Relaxed point defects in Ga3AlN4 (Pm)

Each is one defect in a periodic cell, named by the atoms that it adds and removes. Nearby atoms may have rearranged, and its site needn't be the most stable one. Unless it was free, the lattice is the bulk crystal's, which may come from another functional.

One interstitial He atom (Al8Ga24HeN32), relaxed in r2SCAN with the lattice free:
65
Lattice="-5.1412 -6.3397 -5.489 -5.1433 -6.3397 5.4838 -5.1433 6.3397 5.4838" pbc="T T T"
Ga -5.146 -4.757 -2.769
Ga -7.706 -6.335 -1.836
N -5.755 -6.335 -1.832
Ga -7.707 -3.164 -1.847
N -5.753 -3.165 -1.844
He -1.709 -1.58 -0.908
Ga -10.276 -9.504 -0.006
N -8.312 -9.507 0.028
Ga -10.276 -6.336 -0.006
N -8.312 -6.333 0.028
Ga -10.271 -3.171 -0.003
N -8.309 -3.162 0.019
Ga -5.132 -3.165 -0.006
N -3.172 -3.172 0.025
N -8.309 0.002 0.019
N -3.172 0.012 0.025
N -10.958 -11.088 0.892
N -10.958 -7.92 0.892
Al -7.713 -7.92 0.897
N -10.958 -4.752 0.892
Al -7.71 -4.744 0.887
N -5.816 -4.747 0.896
N -10.94 -1.58 0.934
Al -7.71 -1.58 0.894
N -5.813 -1.58 0.896
Al -2.577 -1.58 0.926
Ga -10.273 -7.92 2.713
N -8.322 -7.92 2.686
Ga -10.289 -4.743 2.715
N -8.336 -4.723 2.672
Ga -5.124 -4.741 2.715
Ga -10.264 -1.58 2.735
N -8.313 -1.58 2.69
Ga -5.139 -1.58 2.721
N -3.186 -1.58 2.704
N -8.336 1.562 2.672
Ga -5.124 1.581 2.715
N -3.172 1.586 2.689
Ga -12.85 -6.336 3.637
N -10.896 -6.335 3.64
Ga -7.732 -6.287 3.615
N -5.753 -6.311 3.633
Ga -12.849 -3.165 3.648
Ga -7.705 -3.158 3.647
N -5.755 -3.164 3.647
Ga -7.705 -0.002 3.647
N -5.755 0.003 3.647
Ga -7.732 3.127 3.615
N -5.753 3.151 3.633
N -10.899 -3.165 3.652
Ga -15.414 -6.329 5.481
Ga -10.275 -6.334 5.478
Ga -10.277 -3.168 5.484
N -8.312 -3.164 5.512
Ga -10.277 0.008 5.484
N -8.312 0.004 5.512
Al -12.854 -4.756 6.371
N -10.959 -4.753 6.38
Al -7.714 -4.751 6.379
N -10.958 -1.58 6.378
Al -7.713 -1.58 6.38
Al -7.714 1.591 6.379
Ga -10.277 -1.58 8.197
N -8.324 -1.58 8.171
N -8.315 1.594 8.173
